Relaxed structures from a DFT study of the coincidence interface of C54 TiSi2(001) with Ru(0001)

They can include metastable forms and reference structures, such as a clean host or a free molecule. Learned potentials proposed many of the starting structures, and made any amorphous part.

A slab (Ru48Si32Ti16), relaxed in r2SCAN with the first 12 atoms held:
96
Lattice="9.5153 0 0 4.7153 8.2648 0 0 0 28.0364" pbc="T T F"
Ru 0 0 22.036
Ru 4.758 0 22.036
Ru 2.372 1.377 22.036
Ru 7.129 1.377 22.036
Ru 4.744 2.755 22.036
Ru 9.501 2.755 22.036
Ru 2.358 4.132 22.036
Ru 7.115 4.132 22.036
Ru 4.729 5.51 22.036
Ru 9.487 5.51 22.036
Ru 7.101 6.887 22.036
Ru 11.859 6.887 22.036
Si 3.752 0.924 7.343
Si 8.51 0.924 7.343
Si 1.327 2.059 7.343
Si 6.084 2.059 7.343
Ti 3.713 3.556 7.348
Ti 8.471 3.556 7.348
Si 6.11 5.056 7.343
Si 10.867 5.056 7.343
Si 3.684 6.192 7.343
Si 8.442 6.192 7.343
Ti 6.071 7.688 7.348
Ti 10.828 7.688 7.348
Ti 6.092 3.559 9.427
Ti 10.85 3.559 9.427
Ti 8.45 7.691 9.427
Ti 13.208 7.691 9.427
Si 1.389 0.826 9.483
Si 6.147 0.826 9.483
Si 3.683 2.152 9.487
Si 8.441 2.152 9.487
Si 3.747 4.958 9.483
Si 8.505 4.958 9.483
Si 6.041 6.285 9.487
Si 10.798 6.285 9.487
Si 2.515 0.04 11.601
Si 7.273 0.04 11.601
Ti 4.911 1.476 11.64
Ti 9.668 1.476 11.64
Si 2.545 2.913 11.612
Si 7.303 2.913 11.612
Si 4.873 4.172 11.601
Si 9.631 4.172 11.601
Ti 7.268 5.608 11.64
Ti 12.026 5.608 11.64
Si 4.903 7.045 11.612
Si 9.661 7.045 11.612
Ti 2.43 1.475 13.679
Ti 7.188 1.475 13.679
Ti 4.788 5.607 13.679
Ti 9.545 5.607 13.679
Si 4.798 0.112 13.853
Si 9.556 0.112 13.853
Si 4.826 2.77 13.859
Si 9.584 2.77 13.859
Si 7.156 4.244 13.853
Si 11.914 4.244 13.853
Si 7.184 6.902 13.859
Si 11.941 6.902 13.859
Ru 3.947 4.128 15.725
Ru 8.705 4.128 15.725
Ru 6.305 8.261 15.725
Ru 11.063 8.261 15.725
Ru 3.948 1.369 15.82
Ru 8.706 1.369 15.82
Ru 1.575 2.755 15.769
Ru 6.333 2.755 15.769
Ru 6.306 5.501 15.82
Ru 11.064 5.501 15.82
Ru 3.933 6.888 15.769
Ru 8.691 6.888 15.769
Ru 4.757 0.003 17.921
Ru 9.515 0.003 17.921
Ru 2.367 1.372 17.901
Ru 7.125 1.372 17.901
Ru 4.741 2.746 17.92
Ru 9.499 2.746 17.92
Ru 7.115 4.135 17.921
Ru 11.872 4.135 17.921
Ru 4.725 5.504 17.901
Ru 9.483 5.504 17.901
Ru 7.099 6.879 17.92
Ru 11.856 6.879 17.92
Ru 3.956 1.374 20.017
Ru 8.713 1.374 20.017
Ru 1.573 2.75 20.014
Ru 6.331 2.75 20.014
Ru 3.946 4.129 20.014
Ru 8.703 4.129 20.014
Ru 6.313 5.507 20.017
Ru 11.071 5.507 20.017
Ru 3.931 6.882 20.014
Ru 8.689 6.882 20.014
Ru 6.303 8.262 20.014
Ru 11.061 8.262 20.014

A slab (Ru48Si40Ti20), relaxed in r2SCAN with the first 12 atoms held:
108
Lattice="9.5153 0 0 4.7153 8.2648 0 0 0 28.0364" pbc="T T F"
Ru 0 0 22.036
Ru 4.758 0 22.036
Ru 2.372 1.377 22.036
Ru 7.129 1.377 22.036
Ru 4.744 2.755 22.036
Ru 9.501 2.755 22.036
Ru 2.358 4.132 22.036
Ru 7.115 4.132 22.036
Ru 4.729 5.51 22.036
Ru 9.487 5.51 22.036
Ru 7.101 6.887 22.036
Ru 11.859 6.887 22.036
Si 6.852 0.153 5.087
Ti 9.354 1.311 5.149
Ti 4.461 1.491 5.138
Si 6.962 2.666 5.112
Si 2.155 3.011 5.144
Si 9.256 3.899 5.143
Si 4.452 4.287 5.084
Ti 6.952 5.449 5.147
Ti 11.572 5.601 5.129
Si 4.563 6.777 5.082
Si 9.274 7.153 5.11
Si 6.863 8.05 5.13
Ti 2.146 1.401 7.185
Ti 9.274 5.533 7.168
Si 11.695 6.962 7.233
Si 4.485 0.046 7.256
Ti 6.908 1.396 7.323
Si 9.333 2.762 7.296
Si 4.545 2.86 7.262
Si 6.849 4.094 7.278
Si 11.609 4.156 7.301
Ti 4.515 5.532 7.312
Si 6.922 6.902 7.282
Si 13.969 8.214 7.276
Ti 10.457 7.583 9.34
Si 8.151 0.734 9.445
Si 3.341 0.752 9.391
Si 10.475 2.048 9.432
Si 5.676 2.114 9.421
Ti 8.087 3.457 9.43
Si 10.462 4.894 9.407
Si 8.073 6.153 9.382
Ti 5.69 7.587 9.44
Ti 3.331 3.471 9.475
Si 5.729 4.869 9.462
Si 12.794 6.195 9.453
Si 5.708 0.712 11.383
Ti 8.027 7.596 11.5
Si 0.898 0.741 11.581
Si 3.408 2.008 11.619
Si 8.203 2.091 11.565
Ti 10.474 3.488 11.601
Si 3.281 4.898 11.585
Si 8.035 4.879 11.567
Si 5.742 6.196 11.565
Si 10.447 6.315 11.568
Ti 12.831 7.604 11.623
Ti 5.718 3.465 11.654
Ti 4.799 0.208 13.68
Si 7.248 1.265 13.661
Ti 2.103 1.402 13.724
Ti 4.57 5.471 13.699
Ti 9.33 5.504 13.688
Si 11.722 4.105 13.843
Si 6.987 4.241 13.837
Si 4.689 8.107 13.828
Si 4.451 2.835 13.891
Si 9.499 2.898 13.872
Si 11.755 6.87 13.906
Si 7.154 7.019 13.869
Ru 8.742 1.363 15.559
Ru 6.307 2.695 15.576
Ru 6.322 5.538 15.743
Ru 3.929 1.363 15.825
Ru 3.916 4.137 15.833
Ru 8.682 4.127 15.766
Ru 11.066 5.479 15.76
Ru 3.938 6.871 15.82
Ru 8.713 6.908 15.823
Ru 6.316 8.235 15.821
Ru 11.074 8.254 15.785
Ru 1.596 2.764 15.867
Ru 9.504 0.01 17.914
Ru 2.362 1.358 17.945
Ru 7.151 1.401 17.856
Ru 9.488 2.739 17.909
Ru 4.772 2.752 17.902
Ru 7.089 4.1 17.869
Ru 4.745 5.507 17.909
Ru 9.484 5.5 17.902
Ru 7.117 6.883 17.937
Ru 11.855 6.886 17.921
Ru 9.488 8.259 17.928
Ru 11.87 4.14 17.956
Ru 6.356 0.01 20.01
Ru 3.967 1.377 20.013
Ru 8.708 1.378 20.008
Ru 6.339 2.746 20.007
Ru 11.078 2.75 20.021
Ru 3.957 4.128 20.02
Ru 8.693 4.121 20.008
Ru 6.321 5.494 20.015
Ru 11.068 5.512 20.02
Ru 3.932 6.883 20.014
Ru 8.697 6.879 20.019
Ru 6.295 8.257 20.02

A slab (Ru48Si30Ti15), relaxed in r2SCAN with the first 12 atoms held:
93
Lattice="9.5153 0 0 4.7153 8.2648 0 0 0 28.0364" pbc="T T F"
Ru 0 0 22.036
Ru 4.758 0 22.036
Ru 2.372 1.377 22.036
Ru 7.129 1.377 22.036
Ru 4.744 2.755 22.036
Ru 9.501 2.755 22.036
Ru 2.358 4.132 22.036
Ru 7.115 4.132 22.036
Ru 4.729 5.51 22.036
Ru 9.487 5.51 22.036
Ru 7.101 6.887 22.036
Ru 11.859 6.887 22.036
Si 8.081 0.506 7.443
Si 12.676 6.291 7.447
Si 3.287 0.904 7.529
Si 10.398 1.773 7.488
Si 5.571 2.145 7.495
Ti 8.065 3.315 7.483
Ti 3.174 3.495 7.548
Si 5.677 4.63 7.465
Si 10.386 5.068 7.507
Si 7.974 5.944 7.452
Ti 5.673 7.452 7.489
Ti 10.299 7.645 7.544
Ti 10.396 3.413 9.502
Si 0.929 0.644 9.636
Si 7.992 1.954 9.623
Si 8.049 4.778 9.584
Si 5.552 6.101 9.599
Ti 8.005 7.53 9.557
Si 5.694 0.703 9.701
Si 3.237 2.046 9.688
Ti 5.64 3.413 9.721
Si 3.247 4.866 9.668
Si 10.339 6.178 9.692
Ti 12.751 7.538 9.683
Si 2.043 2.841 11.738
Si 9.174 4.12 11.719
Ti 6.766 5.452 11.717
Ti 4.466 1.328 11.844
Ti 9.242 1.392 11.801
Si 6.951 2.774 11.804
Si 4.359 4.08 11.821
Si 9.074 6.703 11.785
Si 4.48 6.887 11.794
Si 6.824 8.172 11.765
Si 11.599 8.198 11.816
Ti 11.539 5.489 11.9
Ti 2.059 1.41 13.833
Si 10.321 3.84 13.813
Si 10.371 7.158 13.767
Ti 6.824 1.339 13.882
Si 4.564 2.795 13.943
Si 7.173 4.133 13.93
Ti 4.353 5.505 13.898
Si 7.27 6.884 13.894
Si 13.971 8.227 13.931
Ru 11.127 5.506 15.415
Ru 8.735 4.117 15.743
Ru 6.299 5.517 15.748
Ru 6.267 8.224 15.741
Ru 3.97 1.343 15.765
Ru 8.726 1.396 15.791
Ru 6.297 2.78 15.801
Ru 8.734 6.889 15.763
Ru 11.052 2.8 15.856
Ru 3.912 4.106 15.864
Ru 13.412 6.9 15.871
Ru 11.024 8.201 15.866
Ru 9.515 0.012 17.927
Ru 2.383 1.364 17.896
Ru 7.146 1.381 17.908
Ru 4.734 2.735 17.929
Ru 9.495 2.763 17.915
Ru 7.13 4.146 17.911
Ru 11.862 4.157 17.924
Ru 4.747 5.509 17.919
Ru 9.504 5.508 17.868
Ru 7.124 6.877 17.901
Ru 11.85 6.855 17.928
Ru 9.462 8.255 17.916
Ru 3.956 1.366 20.021
Ru 8.719 1.381 20.022
Ru 1.574 2.749 20.011
Ru 6.331 2.757 20.005
Ru 3.943 4.13 20.018
Ru 8.707 4.136 20.013
Ru 6.321 5.509 20.02
Ru 11.063 5.504 20.002
Ru 3.93 6.883 20.017
Ru 8.693 6.878 20.013
Ru 6.305 8.255 20.004
Ru 11.059 8.263 20.013

A slab (Ru48Si34Ti17), relaxed in r2SCAN with the first 12 atoms held:
99
Lattice="9.5153 0 0 4.7153 8.2648 0 0 0 28.0364" pbc="T T F"
Ru 0 0 22.036
Ru 4.758 0 22.036
Ru 2.372 1.377 22.036
Ru 7.129 1.377 22.036
Ru 4.744 2.755 22.036
Ru 9.501 2.755 22.036
Ru 2.358 4.132 22.036
Ru 7.115 4.132 22.036
Ru 4.729 5.51 22.036
Ru 9.487 5.51 22.036
Ru 7.101 6.887 22.036
Ru 11.859 6.887 22.036
Si 5.551 0.181 6.794
Si 3.19 1.139 6.802
Si 7.852 1.547 6.757
Ti 5.452 2.829 6.824
Si 7.999 3.971 6.761
Si 3.158 4.371 6.813
Si 10.302 5.304 6.808
Si 5.458 5.673 6.764
Ti 7.985 6.784 6.836
Si 5.605 8.097 6.773
Ti 10.396 2.669 6.855
Ti 12.586 6.978 6.854
Si 0.775 1.269 8.946
Si 5.57 1.344 8.92
Ti 3.164 2.745 8.889
Si 5.538 4.237 8.914
Si 7.885 5.401 8.943
Ti 10.294 6.879 8.923
Si 3.189 0.009 8.951
Si 7.959 0.086 8.976
Ti 7.933 2.754 9.023
Si 10.312 4.154 8.952
Si 3.14 5.505 8.984
Ti 5.511 6.884 9.04
Si 4.488 2.026 10.985
Si 11.411 3.436 11.041
Si 6.52 3.475 11.026
Si 8.988 7.548 11.041
Si 9.296 2.065 11.081
Si 11.551 6.138 11.094
Si 6.886 6.193 11.073
Si 13.712 7.654 11.111
Ti 6.731 0.66 11.249
Ti 9.084 4.773 11.245
Ti 2.019 0.694 11.26
Ti 4.353 4.889 11.261
Si 7.784 2.712 12.815
Si 3.346 2.804 12.851
Si 10.083 6.672 12.93
Si 5.657 7.04 12.911
Ti 4.409 0.652 13.277
Ti 6.689 4.829 13.295
Ti 12.624 6.893 13.344
Ti 9.233 0.866 13.38
Ti 11.381 4.617 13.374
Si 6.775 0.706 13.979
Si 2.079 1.031 13.981
Si 9.018 4.511 13.961
Si 4.334 4.869 13.992
Si 5.522 2.758 14.052
Si 7.858 6.899 14.066
Ru 7.91 2.707 15.304
Ru 5.496 6.895 15.331
Ru 10.293 6.877 15.329
Ru 3.177 2.806 15.352
Ru 10.249 1.388 15.843
Ru 10.316 4.103 15.845
Ru 12.585 5.53 15.837
Ru 12.701 8.229 15.835
Ru 3.208 0.047 15.887
Ru 5.521 1.315 15.899
Ru 5.581 4.173 15.904
Ru 7.895 5.442 15.879
Ru 2.364 1.417 17.931
Ru 7.156 1.383 17.918
Ru 4.729 2.756 17.935
Ru 9.465 2.757 17.903
Ru 2.385 4.109 17.9
Ru 4.716 5.547 17.922
Ru 9.527 5.521 17.894
Ru 7.086 6.884 17.926
Ru 11.831 6.902 17.902
Ru 4.75 8.251 17.893
Ru 7.115 4.113 17.957
Ru 9.47 8.238 17.951
Ru 3.161 0.009 20.02
Ru 7.937 0.002 20.006
Ru 5.546 1.381 20.02
Ru 10.292 1.385 20.011
Ru 3.155 2.762 20.01
Ru 7.916 2.752 20.01
Ru 5.52 4.144 20.024
Ru 10.29 4.135 20.006
Ru 7.91 5.517 20.015
Ru 12.648 5.518 20.009
Ru 5.513 6.892 20.007
Ru 10.274 6.884 20.011

A slab (Ru48Si32Ti16), relaxed in r2SCAN with the first 12 atoms held:
96
Lattice="9.5153 0 0 4.7153 8.2648 0 0 0 28.0364" pbc="T T F"
Ru 0 0 22.036
Ru 4.758 0 22.036
Ru 2.372 1.377 22.036
Ru 7.129 1.377 22.036
Ru 4.744 2.755 22.036
Ru 9.501 2.755 22.036
Ru 2.358 4.132 22.036
Ru 7.115 4.132 22.036
Ru 4.729 5.51 22.036
Ru 9.487 5.51 22.036
Ru 7.101 6.887 22.036
Ru 11.859 6.887 22.036
Si 3.799 0.67 7.282
Si 8.51 1.041 7.333
Si 6.102 1.932 7.331
Si 10.808 2.308 7.28
Ti 3.789 3.466 7.347
Ti 8.413 3.635 7.345
Si 10.914 4.803 7.282
Si 6.11 5.174 7.333
Si 3.702 6.064 7.331
Si 8.408 6.44 7.28
Ti 10.905 7.598 7.347
Ti 6.013 7.768 7.345
Ti 6.1 3.554 9.382
Ti 13.215 7.687 9.382
Si 6.157 0.786 9.479
Si 1.406 0.868 9.464
Si 3.684 2.1 9.47
Si 8.446 2.183 9.483
Ti 10.859 3.553 9.51
Si 3.757 4.919 9.479
Si 8.521 5.001 9.464
Si 10.799 6.232 9.47
Si 6.046 6.315 9.483
Ti 8.459 7.685 9.51
Si 2.495 0.05 11.617
Si 7.297 0.031 11.584
Ti 4.919 1.458 11.639
Ti 9.677 1.484 11.638
Si 2.578 2.894 11.631
Si 7.296 2.912 11.597
Si 4.897 4.164 11.584
Si 9.61 4.182 11.617
Ti 7.277 5.616 11.638
Ti 12.034 5.591 11.639
Si 4.896 7.045 11.597
Si 9.693 7.027 11.631
Ti 2.434 1.472 13.7
Ti 7.19 1.469 13.669
Ti 4.79 5.601 13.669
Ti 9.549 5.604 13.7
Si 9.56 0.104 13.848
Si 7.16 4.236 13.848
Si 4.798 0.11 13.853
Si 4.832 2.769 13.854
Si 9.586 2.769 13.858
Si 11.913 4.242 13.853
Si 7.186 6.901 13.858
Si 11.948 6.901 13.854
Ru 3.948 4.126 15.719
Ru 8.704 4.124 15.73
Ru 6.304 8.256 15.73
Ru 11.063 8.258 15.719
Ru 3.953 1.367 15.824
Ru 8.706 1.367 15.814
Ru 1.574 2.756 15.773
Ru 6.334 2.752 15.764
Ru 6.306 5.499 15.814
Ru 11.068 5.5 15.824
Ru 3.934 6.884 15.764
Ru 8.69 6.889 15.773
Ru 4.759 0.002 17.922
Ru 9.513 0.002 17.92
Ru 2.368 1.371 17.901
Ru 7.126 1.37 17.899
Ru 4.743 2.746 17.92
Ru 9.497 2.744 17.919
Ru 2.359 4.135 17.922
Ru 7.113 4.135 17.92
Ru 4.726 5.503 17.899
Ru 9.484 5.504 17.901
Ru 7.097 6.877 17.919
Ru 11.858 6.879 17.92
Ru 3.956 1.374 20.017
Ru 8.713 1.374 20.017
Ru 1.573 2.749 20.014
Ru 6.332 2.749 20.014
Ru 3.947 4.129 20.015
Ru 8.703 4.129 20.014
Ru 6.313 5.506 20.017
Ru 11.071 5.506 20.017
Ru 3.932 6.882 20.014
Ru 8.688 6.882 20.014
Ru 6.303 8.261 20.014
Ru 11.062 8.262 20.015

A slab (Ru48Si32Ti16), relaxed in r2SCAN with the first 12 atoms held:
96
Lattice="9.5153 0 0 4.7153 8.2648 0 0 0 28.0364" pbc="T T F"
Ru 0 0 22.036
Ru 4.758 0 22.036
Ru 2.372 1.377 22.036
Ru 7.129 1.377 22.036
Ru 4.744 2.755 22.036
Ru 9.501 2.755 22.036
Ru 2.358 4.132 22.036
Ru 7.115 4.132 22.036
Ru 4.729 5.51 22.036
Ru 9.487 5.51 22.036
Ru 7.101 6.887 22.036
Ru 11.859 6.887 22.036
Si 8.499 0.683 7.285
Si 3.734 1.048 7.344
Si 6.104 1.918 7.345
Si 1.334 2.289 7.281
Ti 3.783 3.625 7.349
Si 10.857 4.816 7.285
Si 6.092 5.181 7.344
Si 8.461 6.051 7.345
Si 3.691 6.421 7.281
Ti 6.14 7.757 7.349
Ti 8.408 3.472 7.351
Ti 10.766 7.604 7.351
Ti 6.094 3.552 9.376
Ti 8.452 7.684 9.376
Si 6.14 0.768 9.49
Si 1.387 0.872 9.454
Si 8.447 2.093 9.461
Si 3.698 2.195 9.491
Ti 10.855 3.55 9.505
Si 8.497 4.9 9.49
Si 3.745 5.004 9.454
Si 10.805 6.226 9.461
Si 6.056 6.327 9.491
Ti 13.213 7.683 9.505
Si 2.523 0.046 11.566
Si 7.267 0.036 11.63
Ti 4.916 1.469 11.634
Ti 9.672 1.473 11.639
Si 2.563 2.908 11.641
Si 7.301 2.896 11.58
Si 4.88 4.179 11.566
Si 9.625 4.168 11.63
Ti 7.273 5.602 11.634
Ti 12.03 5.605 11.639
Si 4.92 7.04 11.641
Si 9.658 7.029 11.58
Ti 2.43 1.455 13.683
Ti 7.189 1.483 13.683
Ti 4.788 5.587 13.683
Ti 9.547 5.616 13.683
Si 4.804 0.109 13.848
Si 7.162 4.241 13.848
Si 9.55 0.104 13.853
Si 4.823 2.764 13.855
Si 9.59 2.771 13.858
Si 11.907 4.237 13.853
Si 7.18 6.897 13.855
Si 11.948 6.904 13.858
Ru 3.947 4.126 15.722
Ru 8.705 4.127 15.726
Ru 6.304 8.258 15.722
Ru 11.062 8.26 15.726
Ru 3.951 1.368 15.817
Ru 8.707 1.367 15.82
Ru 1.576 2.754 15.77
Ru 6.333 2.755 15.768
Ru 6.308 5.501 15.817
Ru 11.064 5.5 15.82
Ru 3.934 6.886 15.77
Ru 8.69 6.887 15.768
Ru 4.757 0.003 17.921
Ru 9.515 0.003 17.92
Ru 2.368 1.371 17.9
Ru 7.125 1.371 17.9
Ru 4.741 2.746 17.92
Ru 9.499 2.746 17.92
Ru 7.114 4.135 17.921
Ru 11.873 4.135 17.92
Ru 4.726 5.503 17.9
Ru 9.483 5.504 17.9
Ru 7.099 6.878 17.92
Ru 11.856 6.878 17.92
Ru 3.955 1.374 20.017
Ru 8.713 1.374 20.017
Ru 1.574 2.749 20.014
Ru 6.331 2.75 20.014
Ru 3.946 4.129 20.014
Ru 8.703 4.129 20.014
Ru 6.313 5.507 20.017
Ru 11.071 5.506 20.017
Ru 3.931 6.882 20.014
Ru 8.689 6.882 20.014
Ru 6.303 8.261 20.014
Ru 11.061 8.262 20.014

A periodic cell (Ru48Si56Ti28), relaxed in r2SCAN with the first 24 atoms held:
132
Lattice="9.5153 0 0 4.7153 8.2648 0 -1.969 -2.0813 23.2306" pbc="T T T"
Si 1.311 0.778 0.942
Si 6.069 0.778 0.942
Si 3.725 2.076 0.946
Si 8.483 2.076 0.946
Si 3.669 4.911 0.942
Si 8.427 4.911 0.942
Si 6.083 6.208 0.946
Si 10.841 6.208 0.946
Ti 6.096 3.478 1.117
Ti 10.854 3.478 1.117
Ti 8.454 7.61 1.117
Ti 13.212 7.61 1.117
Ru 2.445 -1.379 22.2
Ru 7.202 -1.379 22.2
Ru 0.071 0.02 22.243
Ru 4.828 0.02 22.243
Ru 4.802 2.753 22.2
Ru 9.56 2.753 22.2
Ru 2.428 4.152 22.243
Ru 7.186 4.152 22.243
Ru 2.451 1.391 22.281
Ru 7.209 1.391 22.281
Ru 4.809 5.523 22.281
Ru 9.566 5.523 22.281
Si 2.543 0.105 3.207
Si 7.3 0.105 3.207
Ti 4.967 1.491 3.164
Ti 9.724 1.491 3.164
Si 2.634 2.872 3.193
Si 7.391 2.872 3.193
Si 4.9 4.237 3.207
Si 9.658 4.237 3.207
Ti 7.324 5.624 3.164
Ti 12.082 5.624 3.164
Si 4.991 7.004 3.193
Si 9.749 7.004 3.193
Si 0.187 0.095 5.321
Si 4.945 0.095 5.321
Ti 2.601 1.487 5.33
Ti 7.359 1.487 5.33
Si 5.014 2.882 5.326
Si 9.772 2.882 5.326
Si 2.545 4.227 5.321
Si 7.303 4.227 5.321
Ti 4.959 5.619 5.33
Ti 9.716 5.619 5.33
Si 7.372 7.014 5.326
Si 12.13 7.014 5.326
Ti 1.419 -0.581 7.456
Ti 6.177 -0.581 7.456
Si 3.821 0.813 7.456
Si 8.579 0.813 7.456
Si 1.377 2.158 7.457
Si 6.135 2.158 7.457
Ti 3.777 3.551 7.456
Ti 8.534 3.551 7.456
Si 6.179 4.945 7.456
Si 10.936 4.945 7.456
Si 3.735 6.291 7.457
Si 8.493 6.291 7.457
Ti 3.802 -0.58 9.583
Ti 8.56 -0.58 9.583
Si 1.453 0.825 9.586
Si 6.211 0.825 9.586
Si 3.754 2.147 9.592
Si 8.512 2.147 9.592
Ti 6.16 3.553 9.583
Ti 10.918 3.553 9.583
Si 3.811 4.957 9.586
Si 8.568 4.957 9.586
Si 6.112 6.279 9.592
Si 10.87 6.279 9.592
Si 2.573 0.055 11.707
Si 7.33 0.055 11.707
Ti 4.978 1.473 11.748
Ti 9.735 1.473 11.748
Si 2.62 2.895 11.721
Si 7.377 2.895 11.721
Si 4.93 4.188 11.707
Si 9.688 4.188 11.707
Ti 7.335 5.606 11.748
Ti 12.093 5.606 11.748
Si 4.977 7.027 11.721
Si 9.735 7.027 11.721
Ti 2.505 1.471 13.799
Ti 7.263 1.471 13.799
Ti 4.863 5.603 13.799
Ti 9.62 5.603 13.799
Si 0.112 0.105 13.965
Si 4.87 0.105 13.965
Si 4.903 2.783 13.969
Si 9.66 2.783 13.969
Si 2.47 4.238 13.965
Si 7.227 4.238 13.965
Si 7.26 6.915 13.969
Si 12.018 6.915 13.969
Ru -0.708 -1.376 15.9
Ru 4.05 -1.376 15.9
Ru 1.662 0.009 15.861
Ru 6.42 0.009 15.861
Ru 4.012 1.379 15.946
Ru 8.77 1.379 15.946
Ru 1.65 2.757 15.9
Ru 6.408 2.757 15.9
Ru 4.02 4.141 15.861
Ru 8.777 4.141 15.861
Ru 6.37 5.511 15.946
Ru 11.128 5.511 15.946
Ru 2.453 -1.374 18.037
Ru 7.211 -1.374 18.037
Ru 0.073 0.011 18.039
Ru 4.831 0.011 18.039
Ru 2.434 1.381 18.018
Ru 7.191 1.381 18.018
Ru 4.811 2.758 18.037
Ru 9.568 2.758 18.037
Ru 2.431 4.143 18.039
Ru 7.189 4.143 18.039
Ru 4.791 5.513 18.018
Ru 9.549 5.513 18.018
Ru -0.715 -1.373 20.104
Ru 4.043 -1.373 20.104
Ru 1.662 0.008 20.104
Ru 6.42 0.008 20.104
Ru 4.018 1.381 20.129
Ru 8.776 1.381 20.129
Ru 1.643 2.76 20.104
Ru 6.4 2.76 20.104
Ru 4.02 4.14 20.104
Ru 8.778 4.14 20.104
Ru 6.376 5.513 20.129
Ru 11.134 5.513 20.129

A slab (Ru48Si56Ti28), relaxed in r2SCAN with the first 24 atoms held:
132
Lattice="9.5153 0 0 4.7153 8.2648 0 0 0 34.3388" pbc="T T F"
Ru 4.802 2.753 12.84
Ru 9.56 2.753 12.84
Ru 7.16 6.886 12.84
Ru 11.918 6.886 12.84
Ru 0.071 0.02 12.883
Ru 4.828 0.02 12.883
Ru 2.451 1.391 12.92
Ru 7.209 1.391 12.92
Ru 2.428 4.152 12.883
Ru 7.186 4.152 12.883
Ru 4.809 5.523 12.92
Ru 9.566 5.523 12.92
Si 1.7 2.829 14.812
Si 6.458 2.829 14.812
Si 4.114 4.127 14.816
Si 8.872 4.127 14.816
Si 4.058 6.962 14.812
Si 8.815 6.962 14.812
Si 6.472 8.259 14.816
Si 11.229 8.259 14.816
Ti 4.128 1.396 14.987
Ti 8.885 1.396 14.987
Ti 6.485 5.529 14.987
Ti 11.243 5.529 14.987
Ru 1.663 0.005 6.619
Ru 6.421 0.005 6.619
Ru 4.03 1.383 6.621
Ru 8.788 1.383 6.621
Ru 1.648 2.766 6.618
Ru 6.406 2.766 6.618
Ru 4.021 4.137 6.619
Ru 8.778 4.137 6.619
Ru 6.388 5.516 6.621
Ru 11.145 5.516 6.621
Ru 4.006 6.898 6.618
Ru 8.764 6.898 6.618
Ru 0.072 0.011 8.642
Ru 4.83 0.012 8.642
Ru 2.445 1.389 8.641
Ru 7.202 1.389 8.641
Ru 4.815 2.762 8.639
Ru 9.573 2.762 8.639
Ru 2.43 4.144 8.642
Ru 7.187 4.144 8.642
Ru 4.802 5.521 8.641
Ru 9.56 5.521 8.641
Ru 7.173 6.894 8.639
Ru 11.931 6.894 8.639
Ru 1.663 0.005 10.736
Ru 6.421 0.005 10.736
Ru 1.639 2.765 10.737
Ru 6.396 2.765 10.737
Ru 4.021 4.138 10.736
Ru 8.779 4.137 10.736
Ru 3.996 6.897 10.737
Ru 8.754 6.897 10.737
Ru 4.026 1.385 10.755
Ru 8.783 1.385 10.755
Ru 6.383 5.517 10.755
Ru 11.141 5.517 10.755
Ti 5.36 3.55 17.031
Ti 10.117 3.549 17.036
Ti 7.717 7.682 17.036
Ti 12.475 7.682 17.031
Si 0.667 0.798 17.065
Si 5.425 0.796 17.063
Si 2.936 2.162 17.078
Si 7.693 2.164 17.076
Si 3.025 4.928 17.063
Si 7.783 4.93 17.065
Si 5.293 6.296 17.076
Si 10.051 6.295 17.078
Si 3.045 0.808 19.202
Si 7.805 0.806 19.191
Si 5.335 2.153 19.184
Si 10.094 2.151 19.196
Ti 2.991 3.546 19.203
Ti 7.75 3.544 19.203
Si 5.405 4.938 19.191
Si 10.161 4.94 19.202
Si 7.694 6.284 19.196
Si 12.451 6.286 19.184
Ti 5.35 7.677 19.203
Ti 10.106 7.678 19.203
Si 4.167 0.084 21.331
Si 8.923 0.083 21.324
Ti 1.808 1.476 21.337
Ti 6.565 1.475 21.312
Si 4.212 2.868 21.323
Si 8.968 2.867 21.331
Si 6.523 4.216 21.324
Si 11.282 4.217 21.331
Ti 4.165 5.608 21.312
Ti 8.923 5.608 21.337
Si 6.568 6.999 21.331
Si 11.328 7 21.323
Si 6.527 0.081 23.434
Si 6.607 2.868 23.435
Si 4.127 4.213 23.434
Si 4.207 7 23.435
Si 1.806 0.063 23.466
Ti 4.189 1.488 23.453
Ti 8.945 1.463 23.453
Si 1.812 2.886 23.466
Si 8.921 4.196 23.466
Ti 6.545 5.595 23.453
Ti 11.304 5.62 23.453
Si 8.928 7.018 23.466
Ti 5.365 3.54 25.546
Ti 12.481 7.672 25.546
Si 0.654 0.762 25.58
Si 5.417 0.844 25.594
Si 7.715 2.103 25.595
Si 2.962 2.183 25.579
Si 7.77 4.895 25.58
Si 3.017 4.977 25.594
Si 5.315 6.236 25.595
Si 10.077 6.316 25.579
Ti 10.123 3.54 25.664
Ti 7.723 7.672 25.664
Si 3.011 1.016 27.721
Si 10.12 1.931 27.722
Ti 7.809 3.46 27.715
Ti 2.921 3.619 27.713
Si 10.126 5.148 27.721
Si 7.72 6.064 27.722
Ti 5.409 7.592 27.715
Ti 10.037 7.752 27.713
Si 7.821 0.667 27.766
Si 5.31 2.28 27.766
Si 5.421 4.799 27.766
Si 12.426 6.412 27.766
